Relaxed surfaces of AuPdHf (P4/nmm)

Miller indices refer to the conventional cell with roughly a = 3.5 Å, c = 8.7 Å. A slab's termination, or an adsorbate's site, needn't be the most stable one. Unless it was free, the lattice is the bulk crystal's, which may come from another functional.

A (001) slab (2 Au, 2 Hf and 2 Pd atoms), relaxed in RPBE:
6
Lattice="3.5447 0 0 0 3.5447 0 0 0 22.2273" pbc="T T F"
Au 2.659 2.659 7.483
Hf 0.886 0.886 8.996
Pd 2.659 2.659 10.384
Pd 0.886 0.886 11.843
Hf 2.659 2.659 13.232
Au 0.886 0.886 14.744

A (001) slab with H added as an adsorbate (4 Au, 1 H, 4 Hf and 4 Pd atoms), relaxed in RPBE with the first 6 atoms held:
13
Lattice="3.5447 3.5447 0 -3.5447 3.5447 0 0 0 22.2273" pbc="T T F"
Au -0.886 2.659 6.233
Au 2.659 2.659 6.233
Hf 0.886 0.886 7.746
Hf 0.886 4.431 7.746
Pd -0.886 2.659 9.134
Pd 2.659 2.659 9.134
Pd -2.648 4.43 10.599
Pd 0.875 4.43 10.599
Hf -0.886 2.624 11.917
Hf 2.659 2.682 12.057
Au 0.892 0.924 13.482
Au 0.881 4.469 13.482
H -0.886 5.277 13.998

A (001) slab with H added as an adsorbate (4 Au, 1 H, 4 Hf and 4 Pd atoms), relaxed in RPBE with the first 6 atoms held:
13
Lattice="3.5447 3.5447 0 -3.5447 3.5447 0 0 0 22.2273" pbc="T T F"
Au -0.886 2.659 6.233
Au 2.659 2.659 6.233
Hf 0.886 0.886 7.746
Hf 0.886 4.431 7.746
Pd -0.886 2.659 9.134
Pd 2.659 2.659 9.134
Pd -2.62 4.431 10.598
Pd 0.847 4.431 10.598
Hf -0.886 2.573 11.985
Hf 2.659 2.745 11.985
Au -2.422 4.431 13.509
Au 0.65 4.431 13.509
H -0.886 0.886 13.565

A (001) slab with H added as an adsorbate (4 Au, 1 H, 4 Hf and 4 Pd atoms), relaxed in RPBE with the first 6 atoms held:
13
Lattice="3.5447 3.5447 0 -3.5447 3.5447 0 0 0 22.2273" pbc="T T F"
Au -0.886 2.659 6.233
Au 2.659 2.659 6.233
Hf 0.886 0.886 7.746
Hf 0.886 4.431 7.746
Pd -0.886 2.659 9.134
Pd 2.659 2.659 9.134
Pd 0.886 0.886 10.607
Pd 0.886 4.431 10.607
Hf -0.886 2.659 11.905
Hf 2.659 2.659 12.084
Au 0.886 0.886 13.488
Au 0.886 4.431 13.488
H 2.659 2.659 14.074

A (001) slab with CO added as an adsorbate (4 Au, 1 C, 4 Hf, 1 O and 4 Pd atoms), relaxed in RPBE with the first 6 atoms held:
14
Lattice="3.5447 3.5447 0 -3.5447 3.5447 0 0 0 22.2273" pbc="T T F"
Au -0.886 2.659 6.233
Au 2.659 2.659 6.233
Hf 0.886 0.886 7.746
Hf 0.886 4.431 7.746
Pd -0.886 2.659 9.134
Pd 2.659 2.659 9.134
Pd -2.642 4.43 10.593
Pd 0.869 4.43 10.593
Hf -0.886 2.625 11.884
Hf 2.659 2.693 12.177
Au -2.54 4.373 13.45
Au 0.767 4.373 13.45
C 2.659 2.827 14.484
O 2.659 2.876 15.662

A (001) slab with CO added as an adsorbate (4 Au, 1 C, 4 Hf, 1 O and 4 Pd atoms), relaxed in RPBE with the first 6 atoms held:
14
Lattice="3.5447 3.5447 0 -3.5447 3.5447 0 0 0 22.2273" pbc="T T F"
Au -0.886 2.659 6.233
Au 2.659 2.659 6.233
Hf 0.886 0.886 7.746
Hf 0.886 4.431 7.746
Pd -0.886 2.659 9.134
Pd 2.659 2.659 9.134
Pd 0.891 4.436 10.572
Pd 0.875 0.875 10.651
Hf -0.894 2.652 11.952
Hf -0.892 6.195 11.971
Au 0.969 4.513 13.447
Au 0.803 0.805 13.515
C 1.316 1.336 15.407
O 1.446 1.466 16.546
